Relaxed point defects in TeOHNa3 (R3m)

Each is one defect in a periodic cell, named by the atoms that it adds and removes. Nearby atoms may have rearranged, and its site needn't be the most stable one. Unless it was free, the lattice is the bulk crystal's, which may come from another functional.

I in place of one Te atom (H8INa24O8Te7, charge +1), loosely relaxed in r2SCAN+rVV10:
48
Lattice="6.993 4.0374 5.0871 -6.993 4.0374 5.0871 0 -8.0748 5.0871" pbc="T T T"
Na 1.642 -0.96 2.496
Na -1.657 -0.942 2.491
Na 0.005 1.904 2.496
O -0.003 -0.002 3.795
H 0.007 0.002 4.771
Na -1.68 -4.815 4.983
Na 1.698 -4.773 4.986
Na -0.028 -2.162 5.004
Na -4.986 0.924 4.983
Na 5.007 0.947 4.98
Na -1.869 1.085 5.007
Na 1.887 1.076 5
Na -3.32 3.858 4.986
Na 3.295 3.857 4.977
O -0.002 -4.039 6.362
O -3.496 2.014 6.365
O 3.5 2.018 6.36
H 0.003 -4.013 7.337
H -3.477 2.008 7.339
H 3.476 2.004 7.335
Na -5.061 -2.906 7.481
Na -1.885 -2.926 7.541
Na 1.864 -2.876 7.538
Na 5.047 -2.936 7.471
Na -3.432 -0.173 7.549
Na 3.475 -0.176 7.548
Te 0.002 0.003 7.452
Na -1.579 3.072 7.547
Na 1.572 3.06 7.548
Na 0.01 5.833 7.478
O -3.518 -2.036 8.938
O 3.524 -2.038 8.935
O 0.002 4.062 8.937
H -3.536 -2.039 9.914
H 3.534 -2.045 9.912
H 0.005 4.084 9.914
Te -0.005 -4.05 9.983
Te -3.507 2.026 9.969
Te 3.5 2.021 9.993
Na -1.6 -0.947 10.087
Na 1.625 -0.911 10.09
Na -0.024 1.86 10.088
O -0.001 -0.003 11.5
Te -3.5 -2.025 12.536
H 0.003 0.001 12.469
Te 0.013 4.04 12.548
Te 3.502 -2.019 12.551
I 0.004 0.001 15.139

I in place of one Te atom (H8INa24O8Te7, charge +1), relaxed in HSE06:
48
Lattice="6.993 4.0374 5.0871 -6.993 4.0374 5.0871 0 -8.0748 5.0871" pbc="T T T"
Na 1.644 -0.97 2.504
Na -1.662 -0.941 2.5
Na 0.012 1.91 2.505
O -0.003 -0.002 3.79
H 0.005 0.003 4.761
Na -1.674 -4.802 4.981
Na 1.694 -4.767 4.985
Na -0.028 -2.168 4.997
Na -4.975 0.919 4.983
Na 4.992 0.94 4.98
Na -1.871 1.091 4.998
Na 1.889 1.071 4.998
Na -3.309 3.851 4.986
Na 3.284 3.851 4.979
O -0.001 -4.035 6.362
O -3.492 2.013 6.361
O 3.496 2.018 6.359
H 0.006 -4.012 7.333
H -3.477 2.008 7.333
H 3.477 2.008 7.331
Na -5.054 -2.893 7.472
Na -1.889 -2.924 7.546
Na 1.864 -2.872 7.545
Na 5.031 -2.94 7.47
Na -3.427 -0.179 7.547
Na 3.474 -0.177 7.548
Te 0 -0.001 7.457
Na -1.574 3.081 7.544
Na 1.564 3.059 7.547
Na 0.015 5.821 7.469
O -3.517 -2.033 8.938
O 3.52 -2.034 8.938
O 0.001 4.06 8.938
H -3.536 -2.038 9.911
H 3.535 -2.042 9.911
H 0.006 4.084 9.911
Te -0.003 -4.043 9.992
Te -3.498 2.024 9.991
Te 3.506 2.018 9.993
Na -1.591 -0.95 10.089
Na 1.618 -0.908 10.095
Na -0.021 1.855 10.095
O -0.002 -0.003 11.505
Te -3.498 -2.022 12.543
H 0.003 0 12.472
Te 0.005 4.041 12.545
Te 3.503 -2.019 12.55
I 0 -0.001 15.119
